Relaxed structures from a DFT study of C2H6 adsorbed on Hf/N-terminated HfN(100)

They can include metastable forms and reference structures, such as a clean host or a free molecule. Learned potentials proposed many of the starting structures, and made any amorphous part.

A slab (C2H6Hf40N40), relaxed in rev-vdW-DF2 with the first 40 atoms held:
88
Lattice="10.1277 0 0 0 10.1277 0 0 0 25" pbc="T T F"
N 0.01 0 6
Hf 5.074 0 6
N 3.048 1.013 6
Hf 8.112 1.013 6
Hf 1.023 2.026 6
N 6.087 2.026 6
Hf 4.061 3.038 6
N 9.125 3.038 6
N 2.035 4.051 6
Hf 7.099 4.051 6
Hf 0.01 5.064 6
N 5.074 5.064 6
Hf 3.048 6.077 6
N 8.112 6.077 6
N 1.023 7.089 6
Hf 6.087 7.089 6
N 4.061 8.102 6
Hf 9.125 8.102 6
Hf 2.035 9.115 6
N 7.099 9.115 6
Hf 0.01 0 8.265
N 5.074 0 8.265
Hf 3.048 1.013 8.265
N 8.112 1.013 8.265
N 1.023 2.026 8.265
Hf 6.087 2.026 8.265
N 4.061 3.038 8.265
Hf 9.125 3.038 8.265
Hf 2.035 4.051 8.265
N 7.099 4.051 8.265
N 0.01 5.064 8.265
Hf 5.074 5.064 8.265
N 3.048 6.077 8.265
Hf 8.112 6.077 8.265
Hf 1.023 7.089 8.265
N 6.087 7.089 8.265
Hf 4.061 8.102 8.265
N 9.125 8.102 8.265
N 2.035 9.115 8.265
Hf 7.099 9.115 8.265
Hf 5.074 0 10.529
Hf 8.114 1.014 10.529
Hf 1.024 2.024 10.529
Hf 4.064 3.044 10.537
Hf 7.093 4.054 10.536
Hf 0.01 5.064 10.529
N 5.074 5.064 10.541
Hf 3.055 6.074 10.536
Hf 6.084 7.083 10.536
Hf 9.124 8.104 10.529
Hf 2.034 9.114 10.529
N 0.01 0 10.556
N 3.05 1.014 10.555
N 6.088 2.025 10.552
N 9.123 3.04 10.557
N 2.035 4.051 10.552
N 8.113 6.077 10.553
N 1.024 7.088 10.557
N 4.06 8.103 10.552
N 7.098 9.114 10.556
Hf 0.01 0 12.715
Hf 3.047 1.012 12.713
Hf 6.087 2.021 12.709
Hf 9.127 3.037 12.714
Hf 2.032 4.05 12.709
Hf 5.074 5.064 12.723
Hf 8.116 6.079 12.71
Hf 1.022 7.091 12.714
Hf 4.062 8.107 12.71
Hf 7.101 9.115 12.714
N 8.112 1.012 12.849
N 7.104 4.049 12.849
N 0.01 5.064 12.849
N 3.044 6.079 12.849
N 2.036 9.116 12.849
N 5.074 0 12.851
N 1.022 2.026 12.851
N 4.061 3.036 12.853
N 6.088 7.092 12.853
N 9.126 8.102 12.85
H 5.908 4.681 15.111
H 4.285 5.513 15.112
C 5.053 5.01 15.735
H 4.061 3.074 15.788
H 5.451 5.786 16.405
C 4.447 3.829 16.488
H 5.195 3.342 17.13
H 3.614 4.152 17.129

A slab (C2H6Hf40N40), relaxed in rev-vdW-DF2 with the first 40 atoms held:
88
Lattice="10.1277 0 0 0 10.1277 0 0 0 25" pbc="T T F"
N 0.01 0 6
Hf 5.074 0 6
N 3.048 1.013 6
Hf 8.112 1.013 6
Hf 1.023 2.026 6
N 6.087 2.026 6
Hf 4.061 3.038 6
N 9.125 3.038 6
N 2.035 4.051 6
Hf 7.099 4.051 6
Hf 0.01 5.064 6
N 5.074 5.064 6
Hf 3.048 6.077 6
N 8.112 6.077 6
N 1.023 7.089 6
Hf 6.087 7.089 6
N 4.061 8.102 6
Hf 9.125 8.102 6
Hf 2.035 9.115 6
N 7.099 9.115 6
Hf 0.01 0 8.265
N 5.074 0 8.265
Hf 3.048 1.013 8.265
N 8.112 1.013 8.265
N 1.023 2.026 8.265
Hf 6.087 2.026 8.265
N 4.061 3.038 8.265
Hf 9.125 3.038 8.265
Hf 2.035 4.051 8.265
N 7.099 4.051 8.265
N 0.01 5.064 8.265
Hf 5.074 5.064 8.265
N 3.048 6.077 8.265
Hf 8.112 6.077 8.265
Hf 1.023 7.089 8.265
N 6.087 7.089 8.265
Hf 4.061 8.102 8.265
N 9.125 8.102 8.265
N 2.035 9.115 8.265
Hf 7.099 9.115 8.265
Hf 8.109 1.006 10.536
Hf 1.022 2.027 10.529
Hf 4.059 3.037 10.529
Hf 7.099 4.051 10.529
Hf 0.012 5.065 10.529
Hf 3.049 6.075 10.529
Hf 6.09 7.096 10.536
Hf 9.119 8.105 10.536
Hf 2.035 9.115 10.529
N 7.099 9.115 10.541
Hf 5.08 10.125 10.537
N 0.011 0.001 10.552
N 3.049 1.011 10.555
N 6.086 2.026 10.552
N 9.123 3.037 10.557
N 2.035 4.051 10.556
N 5.075 5.066 10.557
N 8.113 6.076 10.553
N 1.022 7.091 10.556
N 4.06 8.101 10.552
Hf 0.015 -0.001 12.71
Hf 3.047 1.014 12.713
Hf 6.085 2.03 12.708
Hf 9.127 3.04 12.714
Hf 2.036 4.051 12.715
Hf 5.072 5.062 12.714
Hf 8.114 6.073 12.71
Hf 1.023 7.088 12.714
Hf 4.056 8.102 12.708
Hf 7.1 9.115 12.723
N 8.114 1.017 12.849
N 1.023 2.025 12.849
N 7.099 4.051 12.849
N 3.048 6.077 12.849
N 6.085 7.085 12.849
N 5.072 0.001 12.853
N 4.061 3.039 12.851
N 0.01 5.063 12.85
N 9.128 8.101 12.854
N 2.035 9.115 12.851
H 6.709 8.292 15.11
H 7.542 9.914 15.114
C 7.033 9.149 15.734
H 5.098 0.015 15.765
H 7.802 8.752 16.414
C 5.845 9.757 16.475
H 6.162 0.463 17.118
H 5.349 9.011 17.113

A slab (C2H6Hf40N40), relaxed in rev-vdW-DF2 with the first 40 atoms held:
88
Lattice="10.1277 0 0 0 10.1277 0 0 0 25" pbc="T T F"
N 0.01 0 6
Hf 5.074 0 6
N 3.048 1.013 6
Hf 8.112 1.013 6
Hf 1.023 2.026 6
N 6.087 2.026 6
Hf 4.061 3.038 6
N 9.125 3.038 6
N 2.035 4.051 6
Hf 7.099 4.051 6
Hf 0.01 5.064 6
N 5.074 5.064 6
Hf 3.048 6.077 6
N 8.112 6.077 6
N 1.023 7.089 6
Hf 6.087 7.089 6
N 4.061 8.102 6
Hf 9.125 8.102 6
Hf 2.035 9.115 6
N 7.099 9.115 6
Hf 0.01 0 8.265
N 5.074 0 8.265
Hf 3.048 1.013 8.265
N 8.112 1.013 8.265
N 1.023 2.026 8.265
Hf 6.087 2.026 8.265
N 4.061 3.038 8.265
Hf 9.125 3.038 8.265
Hf 2.035 4.051 8.265
N 7.099 4.051 8.265
N 0.01 5.064 8.265
Hf 5.074 5.064 8.265
N 3.048 6.077 8.265
Hf 8.112 6.077 8.265
Hf 1.023 7.089 8.265
N 6.087 7.089 8.265
Hf 4.061 8.102 8.265
N 9.125 8.102 8.265
N 2.035 9.115 8.265
Hf 7.099 9.115 8.265
Hf 5.077 0.006 10.536
Hf 8.106 1.016 10.536
Hf 1.023 2.026 10.529
N 6.087 2.026 10.541
Hf 4.067 3.035 10.537
Hf 7.096 4.045 10.536
Hf 0.009 5.066 10.529
Hf 3.047 6.075 10.529
Hf 6.087 7.09 10.529
Hf 9.127 8.104 10.529
Hf 2.037 9.113 10.529
N 0.009 0.002 10.556
N 3.048 1.012 10.552
N 9.126 3.039 10.552
N 2.037 4.049 10.555
N 5.074 5.065 10.552
N 8.111 6.075 10.557
N 1.023 7.09 10.556
N 4.063 8.104 10.557
N 7.1 9.114 10.553
Hf 3.043 1.012 12.709
Hf 6.087 2.026 12.723
Hf 9.13 3.038 12.71
Hf 2.035 4.053 12.713
Hf 5.072 5.068 12.709
Hf 8.114 6.078 12.714
Hf 1.023 7.09 12.715
Hf 4.06 8.101 12.714
Hf 7.101 9.112 12.71
Hf 0.01 10.127 12.714
N 7.101 4.055 12.849
N 0.011 5.064 12.849
N 6.087 7.09 12.849
N 2.035 9.115 12.85
N 5.072 10.124 12.849
N 8.115 1.012 12.854
N 1.023 2.026 12.851
N 4.059 3.039 12.853
N 3.049 6.077 12.851
N 9.125 8.102 12.85
H 5.741 1.186 15.11
H 6.492 2.848 15.117
C 6.023 2.057 15.736
H 4.039 2.95 15.775
H 6.813 1.697 16.413
C 4.808 2.6 16.481
H 4.353 1.827 17.118
H 5.082 3.448 17.126

A slab (C2H6Hf40N40), relaxed in rev-vdW-DF2 with the first 40 atoms held:
88
Lattice="10.1277 0 0 0 10.1277 0 0 0 25" pbc="T T F"
N 0.01 0 6
Hf 5.074 0 6
N 3.048 1.013 6
Hf 8.112 1.013 6
Hf 1.023 2.026 6
N 6.087 2.026 6
Hf 4.061 3.038 6
N 9.125 3.038 6
N 2.035 4.051 6
Hf 7.099 4.051 6
Hf 0.01 5.064 6
N 5.074 5.064 6
Hf 3.048 6.077 6
N 8.112 6.077 6
N 1.023 7.089 6
Hf 6.087 7.089 6
N 4.061 8.102 6
Hf 9.125 8.102 6
Hf 2.035 9.115 6
N 7.099 9.115 6
Hf 0.01 0 8.265
N 5.074 0 8.265
Hf 3.048 1.013 8.265
N 8.112 1.013 8.265
N 1.023 2.026 8.265
Hf 6.087 2.026 8.265
N 4.061 3.038 8.265
Hf 9.125 3.038 8.265
Hf 2.035 4.051 8.265
N 7.099 4.051 8.265
N 0.01 5.064 8.265
Hf 5.074 5.064 8.265
N 3.048 6.077 8.265
Hf 8.112 6.077 8.265
Hf 1.023 7.089 8.265
N 6.087 7.089 8.265
Hf 4.061 8.102 8.265
N 9.125 8.102 8.265
N 2.035 9.115 8.265
Hf 7.099 9.115 8.265
Hf 5.074 0 10.529
Hf 8.114 1.014 10.529
Hf 1.024 2.024 10.529
Hf 4.064 3.044 10.537
Hf 7.093 4.054 10.536
Hf 0.01 5.064 10.529
N 5.074 5.064 10.541
Hf 3.055 6.073 10.536
Hf 6.083 7.083 10.536
Hf 9.123 8.104 10.529
Hf 2.034 9.114 10.529
N 0.01 0 10.556
N 3.05 1.014 10.555
N 6.088 2.025 10.552
N 9.123 3.04 10.557
N 2.035 4.051 10.552
N 8.113 6.077 10.553
N 1.024 7.088 10.557
N 4.06 8.103 10.552
N 7.098 9.114 10.556
Hf 0.01 0 12.715
Hf 3.047 1.012 12.713
Hf 6.087 2.02 12.709
Hf 9.126 3.037 12.714
Hf 2.031 4.05 12.708
Hf 5.074 5.064 12.723
Hf 8.115 6.078 12.71
Hf 1.021 7.091 12.714
Hf 4.062 8.107 12.71
Hf 7.1 9.115 12.714
N 8.112 1.012 12.849
N 7.103 4.049 12.849
N 0.01 5.064 12.85
N 3.044 6.078 12.849
N 2.036 9.116 12.849
N 5.074 0 12.851
N 1.022 2.026 12.851
N 4.06 3.036 12.852
N 6.088 7.092 12.854
N 9.125 8.102 12.85
H 5.872 4.622 15.123
H 4.299 5.544 15.105
C 5.027 4.994 15.736
H 3.928 3.116 15.757
H 5.456 5.742 16.42
C 4.342 3.845 16.47
H 5.048 3.311 17.122
H 3.515 4.21 17.097

A slab (C2H6Hf40N40), relaxed in rev-vdW-DF2 with the first 40 atoms held:
88
Lattice="10.1277 0 0 0 10.1277 0 0 0 25" pbc="T T F"
N 0.01 0 6
Hf 5.074 0 6
N 3.048 1.013 6
Hf 8.112 1.013 6
Hf 1.023 2.026 6
N 6.087 2.026 6
Hf 4.061 3.038 6
N 9.125 3.038 6
N 2.035 4.051 6
Hf 7.099 4.051 6
Hf 0.01 5.064 6
N 5.074 5.064 6
Hf 3.048 6.077 6
N 8.112 6.077 6
N 1.023 7.089 6
Hf 6.087 7.089 6
N 4.061 8.102 6
Hf 9.125 8.102 6
Hf 2.035 9.115 6
N 7.099 9.115 6
Hf 0.01 0 8.265
N 5.074 0 8.265
Hf 3.048 1.013 8.265
N 8.112 1.013 8.265
N 1.023 2.026 8.265
Hf 6.087 2.026 8.265
N 4.061 3.038 8.265
Hf 9.125 3.038 8.265
Hf 2.035 4.051 8.265
N 7.099 4.051 8.265
N 0.01 5.064 8.265
Hf 5.074 5.064 8.265
N 3.048 6.077 8.265
Hf 8.112 6.077 8.265
Hf 1.023 7.089 8.265
N 6.087 7.089 8.265
Hf 4.061 8.102 8.265
N 9.125 8.102 8.265
N 2.035 9.115 8.265
Hf 7.099 9.115 8.265
N 0.01 0 10.541
Hf 5.074 0 10.529
Hf 8.118 1.01 10.535
Hf 1.02 2.019 10.536
Hf 4.06 3.04 10.529
Hf 7.098 4.05 10.529
Hf 0.01 5.064 10.529
Hf 3.05 6.078 10.529
Hf 6.088 7.088 10.529
Hf 9.128 8.108 10.537
Hf 2.029 9.118 10.536
N 3.049 1.013 10.553
N 6.088 2.024 10.557
N 9.124 3.039 10.552
N 2.034 4.05 10.556
N 5.074 5.064 10.556
N 8.114 6.078 10.555
N 1.024 7.089 10.552
N 4.059 8.104 10.557
N 7.099 9.115 10.552
Hf 0.01 0 12.723
Hf 3.052 1.015 12.71
Hf 6.085 2.027 12.714
Hf 9.126 3.043 12.71
Hf 2.037 4.051 12.714
Hf 5.074 5.064 12.715
Hf 8.111 6.076 12.713
Hf 1.023 7.085 12.709
Hf 4.063 8.101 12.714
Hf 7.095 9.114 12.708
N 5.074 0 12.849
N 8.108 1.014 12.849
N 7.1 4.052 12.849
N 3.048 6.076 12.849
N 2.04 9.113 12.849
N 1.024 2.028 12.854
N 4.062 3.038 12.85
N 0.01 5.064 12.851
N 6.086 7.09 12.851
N 9.124 8.1 12.853
H 9.334 0.436 15.111
H 0.841 9.755 15.112
C 10.107 10.07 15.734
H 9.143 8.119 15.777
H 0.363 0.721 16.409
C 9.517 8.877 16.482
H 0.142 8.398 17.123
H 8.677 9.184 17.121
